Relaxed point defects in SrAuO2 (C2/m)

Each is one defect in a periodic cell, named by the atoms that it adds and removes. Nearby atoms may have rearranged, and its site needn't be the most stable one. Unless it was free, the lattice is the bulk crystal's, which may come from another functional.

One Sr vacancy (Au12O24Sr11, charge -1, atomic moments summing to 0.9 μB), relaxed in r2SCAN:
47
Lattice="3.5463 4.9273 7.2498 -3.5463 4.9273 -7.2498 -7.0854 0 7.2407" pbc="T T T"
Au -3.573 4.902 -5.474
O -5.332 4.909 -2.779
Au -7.123 4.915 -1.854
O -3.504 2.9 -1.835
Au -3.539 4.916 -1.812
O -3.581 6.919 -1.814
O -8.904 4.8 -0.978
O -1.741 4.943 -0.845
Sr -1.87 7.405 -0.064
Sr -5.217 2.455 0.042
Sr -1.504 2.514 -0.026
O -5.344 4.917 0.82
O -0.043 7.812 1.726
O -3.504 2.941 1.79
Au -7.131 4.913 1.788
Au -3.547 4.944 1.79
Au 0.038 4.945 1.833
O -3.583 6.96 1.814
O -0.101 1.956 1.919
O -8.893 4.85 2.789
O -1.754 4.95 2.757
Sr -1.77 2.465 3.613
Sr 1.719 7.323 3.563
Sr -1.77 7.394 3.614
Sr -5.26 7.465 3.666
Sr -5.318 2.519 3.806
O 1.701 4.82 4.403
O -5.277 5.009 4.427
O -7.233 1.917 5.232
O -3.436 2.977 5.309
Au -7.04 4.949 5.427
Au -0.029 4.884 5.45
O -7.144 7.779 5.409
Au -3.512 4.958 5.451
O -3.496 6.976 5.501
O -1.764 4.921 6.488
Sr -5.312 7.395 7.235
Sr -2.035 2.42 7.255
O 1.77 4.939 7.992
O -5.267 5.061 8.196
Au 0.034 4.975 9.029
Au -3.487 4.999 9.117
O -3.481 7.008 9.063
O -3.392 3.016 9.238
O -1.696 5.039 10.077
Sr -5.307 2.412 10.664
Au -3.593 4.861 12.603

One O vacancy (Au12O23Sr12, charge -2), relaxed in r2SCAN:
47
Lattice="3.5463 4.9273 7.2498 -3.5463 4.9273 -7.2498 -7.0854 0 7.2407" pbc="T T T"
Au -3.377 4.922 -5.333
O -5.311 4.933 -2.842
O -3.515 2.913 -1.816
Au -7.055 4.931 -1.818
Au -3.519 4.929 -1.828
O -3.514 6.944 -1.809
O -8.793 4.927 -0.782
O -1.795 4.927 -0.768
Sr -1.746 2.337 0.031
Sr -5.298 2.563 -0.007
Sr -5.3 7.288 -0.004
Sr -1.75 7.517 0.03
O -5.284 4.925 0.882
Au 0.056 4.925 1.694
O -3.48 2.91 1.797
Au -3.478 4.926 1.771
O -3.481 6.941 1.8
O 0.066 2.041 1.864
O 0.063 7.805 1.863
Au -7.54 4.928 2.495
O -1.669 4.923 2.758
Sr -1.74 2.473 3.607
Sr -5.326 2.577 3.564
Sr 1.762 2.558 3.623
Sr -5.33 7.275 3.564
Sr 1.758 7.297 3.626
Sr -1.739 7.388 3.604
O 1.885 4.926 4.381
O -5.306 4.927 4.472
Au 0.058 4.93 5.315
O -7.03 2.012 5.434
O -3.523 2.903 5.416
Au -7.165 4.924 5.377
Au -3.505 4.926 5.42
O -3.518 6.949 5.412
O -7.03 7.84 5.436
O -1.694 4.922 6.349
Sr -5.298 2.428 7.255
Sr -5.294 7.427 7.254
O 1.219 4.928 7.688
O -5.274 4.931 7.896
O -3.532 2.901 9.013
Au -3.559 4.93 9.029
Au -0.308 4.927 8.96
O -3.528 6.959 9.011
O -1.903 4.927 10.219
Au -3.468 4.926 12.697

One O vacancy (Au12O23Sr12, charge +1, atomic moments summing to 0.7 μB), relaxed in r2SCAN:
47
Lattice="3.5463 4.9273 7.2498 -3.5463 4.9273 -7.2498 -7.0854 0 7.2407" pbc="T T T"
Au -3.543 4.976 -5.434
O -5.326 4.895 -2.832
O -3.57 6.965 -1.866
O -3.525 2.945 -1.825
Au -7.085 4.897 -1.826
Au -3.544 4.956 -1.842
O -8.843 4.899 -0.815
O -1.765 5.006 -0.841
Sr -1.837 2.54 -0.099
Sr -5.279 7.393 0.034
Sr -1.799 7.46 0.01
O -5.298 4.921 0.822
O -3.526 2.893 1.794
Au 0.011 4.761 1.811
Au -7.065 4.948 1.812
Au -3.523 4.9 1.816
O -3.51 6.914 1.825
O 0.005 7.656 1.812
O -1.736 4.84 2.81
O -8.847 5.043 2.773
Sr -8.824 2.526 3.602
Sr -5.347 2.467 3.576
Sr -1.759 7.341 3.644
Sr -5.288 7.383 3.622
Sr -1.865 2.423 3.693
Sr -8.786 7.45 3.712
O -5.309 4.91 4.422
O 1.766 4.995 4.468
O -3.538 2.895 5.434
Au -3.538 4.911 5.432
Au -7.082 4.95 5.404
O -3.539 6.913 5.429
O -7.101 7.871 5.439
O -7.057 2.036 5.473
Au 0 4.949 5.467
O -1.772 4.917 6.451
Sr -5.215 2.42 7.164
Sr -5.314 7.354 7.218
Sr -1.791 7.393 7.238
O -5.335 4.844 8.044
O 1.773 5.07 8.103
Au -3.556 4.895 9.046
O -3.562 6.909 9.033
O -3.559 2.888 9.067
Au -0.012 4.951 9.053
O -1.78 4.914 10.035
Au -3.535 4.954 12.699

One interstitial Sr atom (Au12O24Sr13, charge +2), loosely relaxed in r2SCAN:
49
Lattice="3.5463 4.9273 7.2498 -3.5463 4.9273 -7.2498 -7.0854 0 7.2407" pbc="T T T"
Au -3.552 4.901 -5.401
O -5.394 4.649 -2.619
O -3.63 6.947 -2.059
Au -3.54 4.902 -1.854
O -3.459 2.903 -1.775
Au -7.158 4.852 -1.658
O -1.679 5.097 -1.051
O -8.92 4.975 -0.73
Sr -1.828 7.556 -0.058
Sr -5.357 2.56 -0.01
Sr -1.72 2.626 0.052
O -5.257 4.974 0.714
Au 0.091 5.13 1.122
Au -7.018 4.858 1.641
Au -3.496 4.992 1.671
O -3.548 7.003 1.711
O -3.522 2.978 1.773
O -0.088 7.829 1.772
O 0.086 2.019 2.054
O -1.591 5.072 2.337
O -8.781 4.644 2.6
Sr -2.104 1.817 3.515
Sr -5.361 2.5 3.605
Sr 0.001 3.894 3.617
Sr -1.8 7.348 3.575
Sr -5.271 7.425 3.629
Sr -8.525 6.742 3.718
O -5.18 4.915 4.279
O 1.59 5.064 4.904
Au -6.917 4.877 5.308
O -3.495 2.881 5.362
Au -3.496 4.909 5.406
O -3.516 6.917 5.405
O -7.083 2.073 5.519
O -7.11 7.904 5.463
Au -0.089 5.124 6.121
O -1.977 4.955 6.784
Sr -1.817 2.444 7.208
Sr -5.272 7.488 7.244
Sr -5.269 2.445 7.272
O -5.107 4.955 7.698
O 1.676 5.103 8.303
O -3.593 2.882 9.124
Au -3.59 4.909 9.079
O -3.567 6.916 9.077
Au -0.175 4.876 9.177
O -1.91 4.913 10.212
Sr -5.288 7.346 10.911
Au -3.59 4.99 12.813

One interstitial Au atom (Au13O24Sr12, charge +1), loosely relaxed in r2SCAN:
49
Lattice="3.5463 4.9273 7.2498 -3.5463 4.9273 -7.2498 -7.0854 0 7.2407" pbc="T T T"
Au -3.627 4.924 -5.423
O -5.395 4.89 -2.57
O -3.557 2.865 -1.847
Au -3.527 4.884 -1.795
O -3.568 6.903 -1.82
Au -7.152 4.878 -1.588
O -1.67 4.89 -1.01
O -8.898 4.877 -0.628
Sr -1.74 2.537 -0.011
Sr -1.767 7.237 0.047
Sr -5.395 7.253 -0.03
O -5.529 4.822 1
Au 0.241 4.916 1.215
Au -3.645 4.958 1.663
O -0.053 2.026 1.841
O -3.509 2.953 1.756
O -3.723 6.964 1.755
O -0.04 7.836 1.847
O -1.656 5.313 1.921
Au -7.255 4.887 2.042
O -9.047 4.918 2.956
Sr -1.927 7.703 3.536
Sr -1.904 2.092 3.579
Sr -5.351 2.487 3.611
Sr 1.716 2.511 3.676
Sr -5.377 7.347 3.652
Sr 1.724 7.289 3.653
Au -0.951 4.921 3.78
O -5.159 4.912 4.321
O 1.725 4.895 4.751
Au -6.974 4.895 5.246
O -3.52 2.873 5.393
Au -3.459 4.888 5.437
O -3.477 6.907 5.409
O -7.063 1.975 5.488
O -7.105 7.803 5.543
Au 0.111 4.847 5.998
O -1.795 4.856 6.74
Sr -1.774 7.397 7.227
Sr -5.274 2.372 7.258
Sr -5.26 7.386 7.257
O -4.993 4.854 7.764
O 1.625 4.912 8.075
O -3.537 2.868 9.102
Au -3.47 4.881 9.086
O -3.509 6.894 9.06
Au -0.101 4.921 9.172
O -1.804 4.91 10.26
Au -3.545 4.888 12.838

One interstitial Au atom (Au13O24Sr12, charge +3), loosely relaxed in r2SCAN:
49
Lattice="3.5463 4.9273 7.2498 -3.5463 4.9273 -7.2498 -7.0854 0 7.2407" pbc="T T T"
Au -3.537 4.853 -5.383
O -5.411 4.665 -2.676
O -3.611 6.899 -2.014
Au -3.566 4.846 -1.864
O -3.506 2.852 -1.681
Au -7.13 4.837 -1.597
O -1.84 5.018 -0.782
O -8.905 4.976 -0.673
Sr -1.789 7.523 -0.097
Sr -1.753 2.592 0.106
O -5.29 4.984 0.704
Au -7.067 4.84 1.628
Au -3.563 4.987 1.744
Au -0.011 5.012 1.724
O -3.499 6.999 1.704
O -0.027 7.788 1.693
O -3.653 2.986 1.835
O 0.023 1.974 1.997
O -8.79 4.69 2.702
O -1.782 4.998 2.691
Sr -2.42 1.892 3.623
Sr -5.526 2.737 3.629
Au -0.013 3.316 3.606
Sr -8.218 6.859 3.632
Sr -1.746 7.317 3.597
Sr 1.758 7.321 3.644
Sr -5.096 7.651 3.609
O 1.817 4.968 4.496
O -5.38 5.108 4.58
O -3.664 2.948 5.427
Au -3.546 4.966 5.417
O -3.449 6.958 5.397
O -6.967 7.912 5.411
O -7.126 2.073 5.527
Au 0.045 5.026 5.466
Au -7.082 4.944 5.649
O -1.741 4.929 6.359
Sr -1.795 2.493 7.219
Sr -5.279 7.367 7.192
Sr -5.281 2.483 7.268
Sr -1.798 7.378 7.295
O 1.829 5.009 8.026
O -5.3 4.912 8.086
Au -0.011 4.939 8.855
O -3.411 2.946 9.064
Au -3.519 4.963 9.07
O -3.621 6.955 9.085
O -1.701 5.108 9.946
Au -3.515 4.987 12.743

One interstitial Au atom (Au13O24Sr12, charge -1), relaxed in r2SCAN:
49
Lattice="3.5463 4.9273 7.2498 -3.5463 4.9273 -7.2498 -7.0854 0 7.2407" pbc="T T T"
Au -3.561 4.965 -5.27
Au -6.112 4.946 -4.058
O -5.374 4.546 -2.163
O -3.334 2.886 -1.689
O -3.531 6.911 -1.71
Au -3.416 4.897 -1.637
Au -7.238 4.922 -1.37
O -1.663 5.021 -0.675
O -9.049 4.997 -0.549
Sr -5.298 2.626 -0.076
Sr -5.324 7.333 -0.008
Sr -1.685 2.392 0.095
Sr -1.733 7.55 0.078
O -5.186 4.978 0.742
Au 0.077 4.974 1.657
O -3.467 2.953 1.82
Au -3.453 4.976 1.763
O 0.057 2.079 1.925
O -3.468 7.002 1.85
O 0.015 7.849 1.908
Au -6.759 4.959 2.014
O -1.677 4.962 2.687
O -8.268 4.942 3.272
Sr -5.225 2.468 3.601
Sr -8.737 2.606 3.614
Sr -8.759 7.27 3.648
Sr -5.238 7.426 3.627
Sr -1.571 2.802 3.701
Sr -1.553 7.121 3.737
O -5.239 4.93 4.52
Au 0.219 4.937 5.065
O -7.019 2.048 5.391
O -3.463 2.902 5.418
Au -3.451 4.931 5.433
O -3.487 6.946 5.422
O -7.035 7.887 5.425
Au -6.98 4.964 5.577
O -1.539 4.951 6.208
Sr -5.344 2.539 7.281
O 1.105 4.984 7.279
Sr -5.347 7.419 7.294
O -5.261 4.981 7.885
Au -0.48 4.999 8.449
O -3.552 2.941 9.006
Au -3.568 4.963 8.976
O -3.506 6.982 8.971
O -1.836 4.95 9.99
O -5.075 4.943 11.343
Au -3.516 4.969 12.647

One interstitial Au atom (Au13O24Sr12, charge +2, atomic moments summing to 0.9 μB), loosely relaxed in r2SCAN:
49
Lattice="3.5463 4.9273 7.2498 -3.5463 4.9273 -7.2498 -7.0854 0 7.2407" pbc="T T T"
Au -3.537 4.891 -5.385
O -5.395 4.672 -2.701
O -3.647 6.931 -1.97
Au -3.559 4.884 -1.864
O -3.487 2.892 -1.745
Au -7.122 4.835 -1.645
O -1.79 5.04 -0.854
O -8.881 4.966 -0.694
Sr -1.797 7.52 -0.069
Sr -5.335 2.475 0.015
Sr -1.742 2.601 0.077
O -5.307 4.964 0.716
Au 0.019 5.036 1.553
Au -7.068 4.841 1.671
Au -3.555 4.976 1.718
O -3.523 6.988 1.715
O -3.623 2.971 1.81
O -0.051 7.826 1.756
O 0.09 2.011 1.957
O -1.733 5.022 2.581
O -8.799 4.693 2.723
Sr -2.32 1.917 3.613
Sr -5.487 2.646 3.623
Au -0.026 3.465 3.608
Sr -8.329 6.885 3.641
Sr -1.743 7.297 3.607
Sr 1.752 7.299 3.645
Sr -5.143 7.565 3.617
O -5.327 5.042 4.463
O 1.758 4.992 4.624
O -3.634 2.922 5.418
Au -3.547 4.941 5.425
O -3.477 6.939 5.411
O -7 7.895 5.441
O -7.108 2.058 5.522
Au -7.041 4.935 5.529
Au 0.01 5.028 5.661
O -1.812 4.928 6.502
Sr -1.801 2.469 7.218
Sr -5.286 7.401 7.226
Sr -5.28 2.472 7.271
O -5.242 4.929 7.963
O 1.793 5.036 8.086
Au -0.043 4.931 8.943
O -3.447 2.926 9.072
Au -3.521 4.944 9.059
O -3.593 6.942 9.073
O -1.744 5.042 10.03
Au -3.527 4.974 12.775

One interstitial O atom (Au12O25Sr12, charge +2), loosely relaxed in r2SCAN:
49
Lattice="3.5463 4.9273 7.2498 -3.5463 4.9273 -7.2498 -7.0854 0 7.2407" pbc="T T T"
Au -3.554 4.851 -5.525
O -5.279 4.766 -2.649
O -3.528 6.696 -1.766
O -3.514 2.513 -1.666
Au -3.492 4.723 -1.696
Au -7.075 4.877 -1.706
O -8.874 4.895 -0.788
O -1.699 4.815 -0.704
Sr -1.767 7.352 -0.04
Sr -1.712 2.395 0.069
O -5.295 4.992 0.682
Au -7.062 4.938 1.632
Au -3.592 4.96 1.75
O 0.017 1.936 1.777
O -3.563 2.953 1.773
O -3.584 6.971 1.753
O 0.01 7.719 1.787
Au -0.101 4.806 2.133
O -8.827 4.936 2.619
O -1.954 5.027 2.876
Sr -1.875 7.479 3.543
Sr -1.865 2.188 3.629
Sr -5.295 2.522 3.614
Sr -8.739 2.694 3.59
Sr -8.788 7.238 3.605
Sr -5.339 7.442 3.613
O -0.071 3.774 3.97
O 1.926 5.262 4.297
O -5.332 4.973 4.463
Au 0.079 5.354 5.12
O -3.507 2.96 5.402
Au -3.515 4.977 5.364
O -3.557 6.979 5.389
O -7.15 7.949 5.402
O -6.987 2.111 5.458
Au -7.048 4.926 5.51
O -1.648 5.056 6.175
Sr -5.248 2.443 7.24
Sr -1.754 2.583 7.218
Sr -5.345 7.332 7.198
Sr -1.835 7.377 7.293
O 1.73 4.844 8.025
O -5.473 4.83 8.34
Au -0.028 4.924 9.017
O -3.514 2.934 9.061
Au -3.58 4.938 9.09
O -3.602 6.945 9.059
O -1.781 4.993 10.007
Au -3.508 5.035 12.671

One interstitial O atom (Au12O25Sr12, charge -2), relaxed in r2SCAN:
49
Lattice="3.5463 4.9273 7.2498 -3.5463 4.9273 -7.2498 -7.0854 0 7.2407" pbc="T T T"
Au -3.542 4.909 -5.456
Sr -1.805 7.303 -3.579
O -5.262 4.89 -3.051
Au -6.98 4.907 -2.02
Au -3.582 4.908 -1.9
O -3.601 6.935 -1.851
O -3.588 2.883 -1.837
O -8.671 4.921 -0.889
O -1.883 4.926 -0.783
Sr -5.375 7.325 -0.036
Sr -1.768 7.391 0.042
Sr -1.769 2.453 0.055
O -5.54 4.917 0.687
Au 0.065 4.913 1.32
Au -3.673 4.912 1.519
O -3.646 2.9 1.702
O -3.632 6.926 1.697
O 0.004 2.034 1.837
O -0.008 7.783 1.825
Au -7.02 4.894 2.064
O -1.804 4.9 2.133
O -8.405 4.863 3.471
Sr -1.719 2.736 3.564
Sr -1.73 7.102 3.561
Sr -5.327 2.491 3.664
Sr -5.318 7.326 3.658
Sr 1.722 7.358 3.667
O -0.694 4.924 4.104
O -5.284 4.909 4.535
O 1.802 4.885 4.765
O -7.054 1.994 5.496
O -3.545 2.898 5.458
Au -3.514 4.91 5.498
O -3.543 6.922 5.454
O -7.03 7.821 5.492
Au -7.076 4.917 5.585
Au 0.09 4.912 5.853
O -1.789 4.913 6.655
Sr -1.828 7.426 7.213
Sr -5.31 2.356 7.307
Sr -5.303 7.478 7.311
O 1.008 4.92 7.691
O -5.114 4.916 7.844
O -3.564 2.889 9.109
Au -0.391 4.914 9.146
O -3.557 6.916 9.109
Au -3.579 4.904 9.151
O -1.971 4.903 10.413
Au -3.463 4.907 12.818

One interstitial O atom (Au12O25Sr12, charge -4), loosely relaxed in r2SCAN:
49
Lattice="3.5463 4.9273 7.2498 -3.5463 4.9273 -7.2498 -7.0854 0 7.2407" pbc="T T T"
Au -3.278 4.943 -5.725
O -3.847 4.944 -3.857
Sr -1.844 2.753 -3.625
Sr -1.847 7.138 -3.629
O -6.321 4.947 -2.831
O -3.517 2.882 -1.718
O -3.518 7.009 -1.716
Au -3.425 4.946 -1.588
Au -7.721 4.947 -1.508
O -9.406 4.938 -0.379
O -1.119 4.942 -0.233
Sr -1.747 2.5 -0.004
Sr -1.75 7.392 -0.002
O -5.14 4.934 0.527
O 0.132 2.06 1.622
O 0.132 7.827 1.625
O -3.507 2.924 1.834
Au -6.664 4.941 1.844
Au -3.487 4.949 1.778
O -3.524 6.974 1.824
Au -0.096 4.952 2.148
O -1.934 4.969 3.05
O -7.993 4.949 3.291
Sr -1.745 2.054 3.608
Sr -5.302 2.461 3.601
Sr -5.312 7.423 3.603
Sr -1.748 7.831 3.609
O 1.846 4.955 4.095
O -5.176 4.948 4.34
Au 0.039 4.941 5.114
O -7.158 2.044 5.349
O -7.169 7.85 5.347
O -3.461 2.912 5.376
Au -3.422 4.943 5.353
O -3.454 6.975 5.379
Au -6.743 4.951 5.657
O -1.651 4.934 6.308
Sr -1.726 2.493 7.194
Sr -5.309 2.695 7.214
Sr -5.299 7.203 7.219
Sr -1.715 7.376 7.198
O 1.331 4.95 7.559
O -5.411 4.948 8.291
Au -0.216 4.944 8.792
O -3.567 2.92 9.053
Au -3.579 4.943 9.118
O -3.56 6.966 9.055
O -1.801 4.939 10.081
Au -3.733 4.946 12.651

One interstitial O atom (Au12O25Sr12, charge -3, atomic moments summing to 0.9 μB), loosely relaxed in r2SCAN:
49
Lattice="3.5463 4.9273 7.2498 -3.5463 4.9273 -7.2498 -7.0854 0 7.2407" pbc="T T T"
Au -3.537 4.908 -5.461
Sr -1.819 7.343 -3.589
O -5.252 4.915 -3.092
Au -6.96 4.911 -2.025
Au -3.617 4.913 -1.892
O -3.608 2.887 -1.847
O -3.603 6.94 -1.846
O -8.63 4.912 -0.851
O -1.977 4.911 -0.701
Sr -1.759 2.439 0.073
Sr -1.759 7.381 0.065
O -5.55 4.909 0.66
Au 0.034 4.91 1.346
Au -3.701 4.907 1.532
O -3.648 2.893 1.694
O -3.647 6.921 1.692
O -0.003 2.042 1.836
O -0.007 7.776 1.83
Au -7.056 4.902 2.018
O -1.842 4.906 2.185
O -8.455 4.892 3.426
Sr -1.73 2.779 3.604
Sr -1.739 7.055 3.599
Sr -5.325 2.525 3.666
Sr -5.323 7.283 3.664
Sr 1.714 7.364 3.662
O -0.545 4.93 4.087
O -5.531 4.903 4.468
O 1.905 4.896 4.704
O -3.558 2.842 5.437
O -3.561 6.977 5.436
O -7.023 1.991 5.501
Au -3.553 4.909 5.47
O -7.014 7.817 5.499
Au -7.225 4.905 5.597
Au 0.217 4.913 5.86
O -1.607 4.911 6.703
Sr -1.836 2.444 7.203
Sr -1.836 7.373 7.202
Sr -5.293 2.369 7.286
Sr -5.289 7.457 7.289
O 1.081 4.907 7.721
O -5.139 4.913 7.861
O -3.568 2.893 9.109
Au -3.573 4.905 9.142
O -3.562 6.916 9.112
Au -0.348 4.908 9.171
O -1.962 4.901 10.404
Au -3.401 4.905 12.809

Sr in place of one Au atom (Au11O24Sr13, charge +1), relaxed in r2SCAN:
48
Lattice="3.5463 4.9273 7.2498 -3.5463 4.9273 -7.2498 -7.0854 0 7.2407" pbc="T T T"
Sr -3.834 4.873 -5.098
O -5.229 4.924 -3.05
Au -7.011 4.927 -2.008
O -3.55 2.925 -1.863
Au -3.543 4.929 -1.865
O -3.554 6.932 -1.864
O -8.739 4.928 -0.906
O -1.837 4.932 -0.767
Sr -5.307 2.452 0.047
Sr -1.824 2.486 -0.04
Sr -5.308 7.411 0.045
Sr -1.835 7.374 -0.05
O -5.225 4.932 0.714
O -3.528 2.92 1.836
Au -6.94 4.932 1.789
Au -3.516 4.931 1.778
Au -0.006 4.939 1.826
O -3.523 6.942 1.838
O -0.025 2.835 1.856
O -0.029 7.055 1.859
O -8.7 4.939 2.709
O -1.769 4.929 2.813
Sr -5.303 2.458 3.628
Sr -8.771 7.412 3.644
Sr -5.311 7.394 3.625
Sr -8.762 2.44 3.652
Sr -1.822 2.675 3.755
Sr -1.829 7.167 3.772
O 1.819 4.927 4.448
O -5.372 4.922 4.507
Au 0.031 4.929 5.416
O -7.042 2.006 5.461
O -3.579 2.918 5.503
Au -7.14 4.927 5.493
Au -3.591 4.926 5.486
O -3.586 6.934 5.502
O -7.048 7.847 5.463
O -1.765 4.932 6.385
Sr -5.282 7.392 7.248
Sr -5.285 2.462 7.252
O 1.616 4.942 7.776
O -5.334 4.934 8.07
Au -0.089 4.934 8.859
O -3.538 2.926 9.063
Au -3.547 4.931 9.067
O -3.534 6.937 9.065
O -1.764 4.926 10.019
Au -3.48 4.927 12.681

Sr in place of one Au atom (Au11O24Sr13, charge -1), relaxed in r2SCAN:
48
Lattice="3.5463 4.9273 7.2498 -3.5463 4.9273 -7.2498 -7.0854 0 7.2407" pbc="T T T"
Au -3.54 4.914 -5.442
O -5.234 4.915 -2.708
Au -7.082 4.913 -1.817
O -3.486 2.904 -1.746
Au -3.468 4.916 -1.685
O -3.483 6.926 -1.746
O -8.929 4.913 -0.925
O -1.694 4.916 -0.558
Sr -1.775 2.286 0.024
Sr -1.773 7.543 0.024
O -5.264 4.918 0.605
Au -7.01 4.913 1.628
O 0 2.613 1.824
O -3.581 2.898 1.804
Au -3.614 4.917 1.84
Sr -0.025 4.916 1.774
O -3.58 6.936 1.805
O 0.008 7.219 1.819
O -8.718 4.914 2.703
O -2.032 4.915 3.059
Sr -1.787 2.412 3.615
Sr -5.318 2.48 3.635
Sr -8.851 2.607 3.593
Sr -8.854 7.224 3.592
Sr -5.32 7.346 3.636
Sr -1.788 7.42 3.614
O 1.704 4.917 4.188
O -5.371 4.913 4.498
Au -0.011 4.916 5.264
O -7.134 2 5.368
O -3.54 2.889 5.437
Au -3.538 4.914 5.435
O -3.539 6.939 5.436
O -7.14 7.833 5.367
Au -7.067 4.916 5.598
O -1.704 4.916 6.371
Sr -1.758 2.485 7.234
Sr -1.757 7.348 7.235
Sr -5.288 2.405 7.257
Sr -5.288 7.422 7.257
O -5.05 4.913 7.817
O 1.642 4.916 8.162
Au -3.464 4.912 9.031
O -3.497 2.894 9.064
O -3.494 6.931 9.064
Au -0.065 4.916 9.24
O -1.811 4.911 10.262
Au -3.606 4.916 12.554

Sr in place of one Au atom (Au11O24Sr13, charge -3, atomic moments summing to 1.9 μB), loosely relaxed in r2SCAN:
48
Lattice="3.5463 4.9273 7.2498 -3.5463 4.9273 -7.2498 -7.0854 0 7.2407" pbc="T T T"
Au -3.543 4.913 -5.427
O -5.498 4.917 -3.229
O -3.53 2.871 -1.809
Au -6.885 4.917 -1.773
Au -3.516 4.914 -1.791
O -3.526 6.957 -1.808
O -1.4 4.913 -0.393
O -8.209 4.913 -0.288
Sr -1.799 2.341 -0.08
Sr -1.797 7.49 -0.08
Sr -5.315 2.517 -0.016
Sr -5.314 7.312 -0.017
O -5.432 4.914 0.903
Sr -0.049 4.914 1.666
O -0.012 2.442 1.767
O -3.592 2.895 1.819
O -3.591 6.935 1.818
O -0.012 7.386 1.766
Au -3.643 4.915 1.875
Au -7.141 4.914 2.04
O -8.93 4.913 3.008
O -2.001 4.916 2.996
Sr -5.335 2.437 3.64
Sr -1.801 2.442 3.624
Sr 1.777 2.486 3.641
Sr 1.778 7.342 3.642
Sr -5.334 7.396 3.639
Sr -1.801 7.39 3.625
O 1.091 4.915 3.78
O -5.265 4.92 4.387
Au -0.28 4.913 5.234
O -7.097 2.026 5.406
O -3.541 2.893 5.43
O -3.538 6.937 5.434
O -7.098 7.808 5.403
Au -3.538 4.915 5.466
Au -6.909 4.917 5.594
O -1.807 4.911 6.576
Sr -5.259 2.333 7.215
Sr -5.259 7.495 7.214
O -5.034 4.915 7.85
O 1.769 4.915 7.991
O -3.474 2.896 9.035
Au -3.431 4.915 9.021
Au 0.026 4.914 9.029
O -3.474 6.933 9.036
O -1.684 4.915 10.122
Au -3.548 4.917 12.646

Sr in place of one Au atom (Au11O24Sr13, charge -2, atomic moments summing to 1 μB), relaxed in r2SCAN:
48
Lattice="3.5463 4.9273 7.2498 -3.5463 4.9273 -7.2498 -7.0854 0 7.2407" pbc="T T T"
Au -3.561 4.912 -5.397
O -4.959 4.916 -2.994
O -3.452 2.899 -1.784
Au -6.606 4.914 -1.799
Au -3.367 4.913 -1.759
O -3.45 6.928 -1.783
O -1.665 4.913 -0.571
O -8.133 4.912 -0.548
Sr -1.807 2.205 -0.068
Sr -1.806 7.628 -0.069
Sr -5.322 2.488 0
Sr -5.321 7.341 0
O -5.416 4.915 0.86
Sr -0.121 4.913 1.526
O -0.032 2.443 1.735
O -0.033 7.383 1.734
O -3.588 2.895 1.807
O -3.588 6.939 1.808
Au -3.648 4.917 1.866
Au -7.137 4.912 1.969
O -8.906 4.91 2.958
O -1.997 4.917 2.976
Sr -1.8 2.464 3.607
Sr -1.799 7.365 3.608
Sr -5.348 2.475 3.655
O 1.001 4.912 3.671
Sr -5.348 7.363 3.657
O -5.322 4.921 4.461
Au -0.306 4.912 5.177
O -7.112 2.026 5.419
O -3.547 2.891 5.432
O -3.545 6.938 5.436
O -7.116 7.816 5.416
Au -7.043 4.919 5.541
Au -3.559 4.914 5.491
O -1.792 4.912 6.556
Sr -5.25 2.28 7.204
Sr -5.252 7.545 7.204
O -5.043 4.914 7.832
O 1.645 4.916 8.21
O -3.483 2.898 9.042
Au -3.467 4.914 9.039
O -3.483 6.93 9.043
Au -0.066 4.918 9.287
O -1.815 4.917 10.283
Sr -5.31 2.539 10.84
Sr -5.31 7.285 10.841
Au -3.59 4.921 12.689

Sr in place of one O atom (Au12O23Sr13, charge +2), loosely relaxed in r2SCAN:
48
Lattice="3.5463 4.9273 7.2498 -3.5463 4.9273 -7.2498 -7.0854 0 7.2407" pbc="T T T"
O -5.356 4.85 -3.008
Au -7.014 4.867 -1.885
Au -3.681 4.872 -1.875
O -3.654 6.888 -1.904
O -3.599 2.874 -1.806
O -8.737 4.906 -0.822
O -2.091 4.907 -0.656
Sr -2.01 7.345 -0.146
Sr -5.327 2.472 0.035
Sr -1.736 2.41 0.063
O -5.558 4.928 0.963
Sr -8.331 5.495 1.445
Au -0.581 9.344 1.46
O 0.272 2.135 1.726
Au -3.519 4.915 1.728
O -3.527 2.898 1.783
Au -0.069 5.059 1.834
O -3.558 6.924 1.8
O -9.52 3.646 2.112
O -1.81 4.905 2.787
Au -5.905 4.757 2.94
Sr -1.689 2.377 3.475
Sr -5.134 2.032 3.704
Sr 1.667 2.789 3.659
Sr -1.783 7.298 3.664
Sr -5.284 7.542 3.714
Sr -8.723 2.334 3.795
O 1.84 4.961 4.552
O -5.581 4.604 4.922
O -3.453 2.896 5.389
Au -3.553 4.896 5.428
Au -0.018 4.948 5.36
O -3.604 6.904 5.438
O -6.969 1.956 5.464
O -7.106 7.791 5.46
Au -7.445 4.962 5.645
O -1.781 4.961 6.311
Sr -5.44 2.99 7.017
Sr -1.84 2.456 7.223
Sr -5.359 7.354 7.27
O 1.311 4.976 7.705
O -5.391 5.119 8.117
Au -0.286 4.866 8.861
O -3.698 2.831 8.994
Au -3.627 4.901 9.064
O -3.453 6.901 9.122
O -1.9 4.764 10.04
Au -3.487 4.888 12.785
